Relaxed structures from a DFT study of cyclo[CH2CH2CH2CH2CH2CH2CHCH] adsorbed on Si-terminated PtSi(011) (axes b < a < c)

They can include metastable forms and reference structures, such as a clean host or a free molecule. Learned potentials proposed many of the starting structures, and made any amorphous part.

A slab (C8H14Pt48Si48), relaxed in rev-vdW-DF2 with the first 48 atoms held:
118
Lattice="13.2958 0 0 -5.9615 11.8844 0 0 0 27.5" pbc="T T F"
Si 6.135 1.099 6
Si 12.101 1.52 6
Si 1.321 4.07 6
Si 7.286 4.491 6
Si -3.494 7.041 6
Si 2.472 7.462 6
Si 4.988 10.012 6
Si -2.342 10.433 6
Pt 3.877 0.831 6.859
Pt 8.06 2.352 6.859
Pt -0.938 3.802 6.859
Pt 3.245 5.323 6.859
Pt 7.544 6.773 6.859
Pt -1.569 8.294 6.859
Pt 2.729 9.744 6.859
Pt 6.912 11.265 6.859
Pt 10.164 0.376 7.21
Pt 1.167 1.826 7.21
Pt 5.35 3.347 7.21
Pt 9.648 4.797 7.21
Pt 0.535 6.318 7.21
Pt 4.834 7.768 7.21
Pt -4.279 9.289 7.21
Pt 0.019 10.739 7.21
Si 7.906 0.108 8.069
Si 10.422 2.658 8.069
Si 3.091 3.079 8.069
Si 5.607 5.629 8.069
Si -1.723 6.051 8.069
Si 0.793 8.601 8.069
Si 6.758 9.022 8.069
Si -4.021 11.572 8.069
Si 4.608 0.151 9.099
Si 7.124 2.701 9.099
Si -0.206 3.122 9.099
Si 2.31 5.672 9.099
Si 8.275 6.093 9.099
Si -2.505 8.643 9.099
Si 3.461 9.065 9.099
Si 5.977 11.615 9.099
Pt 0.567 0.984 9.958
Pt 4.866 2.433 9.958
Pt 9.049 3.955 9.958
Pt 0.051 5.405 9.958
Pt 4.234 6.926 9.958
Pt 8.533 8.376 9.958
Pt -0.58 9.897 9.958
Pt 3.719 11.347 9.958
Pt 6.941 0.51 10.228
Pt 11.171 1.956 10.294
Pt 2.138 3.446 10.266
Pt 6.359 4.936 10.264
Pt -2.67 6.419 10.277
Pt 1.536 7.891 10.258
Pt 5.813 9.382 10.26
Pt -3.271 10.874 10.261
Si 1.714 10.224 10.978
Si 2.832 1.298 11.116
Si 8.947 1.637 11.139
Si -1.972 4.27 11.132
Si 4.131 4.601 11.126
Si 6.525 7.235 11.113
Si 7.793 10.553 11.129
Si -0.688 7.573 11.165
Si -0.494 1.217 12.311
Si 5.518 1.66 12.271
Si 8.068 4.186 12.297
Si 0.69 4.615 12.307
Si 3.238 7.093 12.265
Si 9.232 7.589 12.304
Si -1.619 10.123 12.306
Si 4.386 10.544 12.289
Pt 0.384 11.333 12.854
Pt 1.515 2.423 13.033
Pt 5.217 8.342 13.016
Pt 2.441 9.269 12.983
Pt 5.734 3.941 13.05
Pt 10.04 5.42 13.065
Pt 0.881 6.904 13.113
Pt -3.92 9.89 13.071
Pt 3.557 0.43 13.193
Pt 10.469 0.896 13.19
Pt 7.841 1.892 13.218
Pt -1.278 3.368 13.219
Pt 3.014 4.848 13.211
Pt 7.258 6.353 13.192
Pt 6.677 10.808 13.214
Pt -1.743 7.894 13.303
Si 0.308 9.213 14.149
Si 2.457 11.492 14.13
Si 1.276 0.184 14.165
Si 3.805 2.705 14.169
Si 9.747 3.14 14.184
Si -1.001 5.674 14.178
Si 4.972 6.094 14.163
Si 7.462 8.638 14.157
C 0.797 9.831 15.935
C 1.999 10.844 15.915
H 2.897 10.298 16.245
H 7.011 0.868 16.303
H -0.097 10.358 16.315
H 1.981 8.083 16.391
H 0.251 7.853 16.62
C 7.737 0.201 16.806
C 1.073 8.575 16.788
H 8.684 0.769 16.857
H 3.254 9.473 18.031
H 0.278 11.338 18.18
C 1.268 11.822 18.227
C 1.229 8.745 18.309
H 7.049 0.92 18.695
H 1.292 7.725 18.723
H 0.304 9.177 18.732
C 2.455 9.547 18.786
C 2.187 11.02 19.152
H 3.153 11.545 19.251
H 2.868 9.062 19.685
H 1.729 11.04 20.156

A slab (C8H14Pt48Si48), relaxed in rev-vdW-DF2 with the first 48 atoms held:
118
Lattice="13.2958 0 0 -5.9615 11.8844 0 0 0 27.5" pbc="T T F"
Si 6.135 1.099 6
Si 12.101 1.52 6
Si 1.321 4.07 6
Si 7.286 4.491 6
Si -3.494 7.041 6
Si 2.472 7.462 6
Si 4.988 10.012 6
Si -2.342 10.433 6
Pt 3.877 0.831 6.859
Pt 8.06 2.352 6.859
Pt -0.938 3.802 6.859
Pt 3.245 5.323 6.859
Pt 7.544 6.773 6.859
Pt -1.569 8.294 6.859
Pt 2.729 9.744 6.859
Pt 6.912 11.265 6.859
Pt 10.164 0.376 7.21
Pt 1.167 1.826 7.21
Pt 5.35 3.347 7.21
Pt 9.648 4.797 7.21
Pt 0.535 6.318 7.21
Pt 4.834 7.768 7.21
Pt -4.279 9.289 7.21
Pt 0.019 10.739 7.21
Si 7.906 0.108 8.069
Si 10.422 2.658 8.069
Si 3.091 3.079 8.069
Si 5.607 5.629 8.069
Si -1.723 6.051 8.069
Si 0.793 8.601 8.069
Si 6.758 9.022 8.069
Si -4.021 11.572 8.069
Si 4.608 0.151 9.099
Si 7.124 2.701 9.099
Si -0.206 3.122 9.099
Si 2.31 5.672 9.099
Si 8.275 6.093 9.099
Si -2.505 8.643 9.099
Si 3.461 9.065 9.099
Si 5.977 11.615 9.099
Pt 0.567 0.984 9.958
Pt 4.866 2.433 9.958
Pt 9.049 3.955 9.958
Pt 0.051 5.405 9.958
Pt 4.234 6.926 9.958
Pt 8.533 8.376 9.958
Pt -0.58 9.897 9.958
Pt 3.719 11.347 9.958
Pt 5.794 9.424 10.225
Pt 6.952 0.474 10.266
Pt 11.174 1.965 10.265
Pt 2.144 3.447 10.277
Pt 6.35 4.919 10.258
Pt -2.669 6.41 10.26
Pt 1.543 7.903 10.261
Pt -3.271 10.87 10.294
Si 6.53 7.252 10.976
Si 2.842 1.299 11.132
Si 8.945 1.63 11.125
Si -1.957 4.264 11.113
Si -0.689 7.582 11.13
Si 1.685 10.212 11.117
Si 7.8 10.55 11.137
Si 4.125 4.602 11.163
Si -0.415 1.216 12.297
Si 5.503 1.642 12.306
Si 8.052 4.121 12.265
Si 0.748 4.618 12.304
Si 3.193 7.153 12.306
Si 9.2 7.573 12.289
Si -1.641 10.129 12.312
Si 4.368 10.574 12.271
Pt 5.197 8.362 12.845
Pt 10.029 5.371 13.017
Pt 7.255 6.298 12.983
Pt 0.367 11.336 13.034
Pt 10.546 0.97 13.05
Pt 1.557 2.45 13.065
Pt 5.694 3.931 13.113
Pt 0.893 6.919 13.073
Pt 3.534 0.396 13.219
Pt 7.827 1.878 13.21
Pt -1.226 3.382 13.193
Pt -1.806 7.837 13.215
Pt 2.409 9.342 13.196
Pt -3.977 9.809 13.19
Pt 6.692 10.806 13.215
Pt 3.071 4.923 13.303
Si 5.117 6.239 14.141
Si 7.268 8.523 14.126
Si 1.263 0.169 14.184
Si 3.812 2.702 14.175
Si 9.786 3.122 14.164
Si -1.022 5.667 14.161
Si 0.127 9.098 14.168
Si 2.656 11.62 14.17
C 5.616 6.854 15.919
C 6.783 7.908 15.912
H 3.878 8.108 16.225
H 6.028 5.921 16.34
H 8.344 6.472 16.329
H 6.391 8.845 16.351
H 8.849 8.149 16.518
C 8.013 7.454 16.718
H 3.69 6.454 16.817
C 4.406 7.295 16.758
H 6.828 5.452 18.057
H 5.349 8.696 18.117
C 7.837 7.364 18.245
C 4.741 7.777 18.174
H 3.796 8.088 18.65
H 7.559 8.357 18.64
H 8.836 7.152 18.659
C 6.855 6.295 18.767
C 5.426 6.772 19.108
H 4.778 5.884 19.22
H 7.271 5.865 19.693
H 5.462 7.242 20.106

A slab (C8H14Pt48Si48), relaxed in rev-vdW-DF2 with the first 48 atoms held:
118
Lattice="13.2958 0 0 -5.9615 11.8844 0 0 0 27.5" pbc="T T F"
Si 6.135 1.099 6
Si 12.101 1.52 6
Si 1.321 4.07 6
Si 7.286 4.491 6
Si -3.494 7.041 6
Si 2.472 7.462 6
Si 4.988 10.012 6
Si -2.342 10.433 6
Pt 3.877 0.831 6.859
Pt 8.06 2.352 6.859
Pt -0.938 3.802 6.859
Pt 3.245 5.323 6.859
Pt 7.544 6.773 6.859
Pt -1.569 8.294 6.859
Pt 2.729 9.744 6.859
Pt 6.912 11.265 6.859
Pt 10.164 0.376 7.21
Pt 1.167 1.826 7.21
Pt 5.35 3.347 7.21
Pt 9.648 4.797 7.21
Pt 0.535 6.318 7.21
Pt 4.834 7.768 7.21
Pt -4.279 9.289 7.21
Pt 0.019 10.739 7.21
Si 7.906 0.108 8.069
Si 10.422 2.658 8.069
Si 3.091 3.079 8.069
Si 5.607 5.629 8.069
Si -1.723 6.051 8.069
Si 0.793 8.601 8.069
Si 6.758 9.022 8.069
Si -4.021 11.572 8.069
Si 4.608 0.151 9.099
Si 7.124 2.701 9.099
Si -0.206 3.122 9.099
Si 2.31 5.672 9.099
Si 8.275 6.093 9.099
Si -2.505 8.643 9.099
Si 3.461 9.065 9.099
Si 5.977 11.615 9.099
Pt 0.567 0.984 9.958
Pt 4.866 2.433 9.958
Pt 9.049 3.955 9.958
Pt 0.051 5.405 9.958
Pt 4.234 6.926 9.958
Pt 8.533 8.376 9.958
Pt -0.58 9.897 9.958
Pt 3.719 11.347 9.958
Pt 1.584 7.918 10.227
Pt 6.941 0.464 10.295
Pt 11.175 1.977 10.277
Pt 2.132 3.437 10.261
Pt 6.362 4.941 10.266
Pt -2.69 6.398 10.258
Pt 5.801 9.383 10.264
Pt -3.275 10.887 10.26
Si -0.685 7.603 10.981
Si 2.845 1.298 11.129
Si 8.942 1.637 11.132
Si 4.132 4.599 11.116
Si 6.502 7.241 11.126
Si 1.69 10.217 11.138
Si 7.783 10.562 11.113
Si -1.976 4.266 11.165
Si -0.45 1.255 12.304
Si 5.551 1.586 12.313
Si 8.056 4.17 12.306
Si 0.721 4.575 12.306
Si 3.252 7.16 12.271
Si 9.131 7.559 12.266
Si -1.595 10.132 12.29
Si 4.365 10.572 12.297
Pt 0.904 6.907 12.852
Pt 5.729 3.924 13.033
Pt -1.863 7.824 12.989
Pt 5.194 8.377 13.05
Pt -3.938 9.888 13.015
Pt 10.546 1.005 13.064
Pt 1.543 2.415 13.071
Pt 10.017 5.367 13.108
Pt 3.574 0.414 13.213
Pt 7.824 1.853 13.218
Pt 3.032 4.856 13.194
Pt 7.224 6.352 13.21
Pt 2.415 9.34 13.212
Pt 6.665 10.82 13.192
Pt 0.347 11.241 13.198
Pt -1.217 3.467 13.304
Si -0.956 5.891 14.149
Si 0.115 8.822 14.14
Si 1.282 0.143 14.157
Si 3.835 2.707 14.165
Si 9.763 3.134 14.177
Si 4.955 6.098 14.169
Si 7.458 8.661 14.162
Si 2.678 11.605 14.181
C -0.67 6.607 15.944
C -0.171 8.1 15.937
H -2.517 5.505 16.33
H 1.674 9.205 16.326
H 0.129 5.987 16.387
H -0.972 8.723 16.375
H -2.66 7.243 16.511
H 1.815 7.467 16.519
C -1.986 6.393 16.723
C 1.141 8.319 16.721
C -1.841 6.193 18.235
C 0.987 8.531 18.231
H -1.272 5.263 18.419
H 0.418 9.463 18.403
H -2.854 6.008 18.63
H 1.998 8.719 18.63
H 0.764 6.43 18.728
H -1.621 8.3 18.712
C -1.203 7.332 19.041
C 0.344 7.401 19.045
H -1.538 7.211 20.083
H 0.673 7.533 20.087
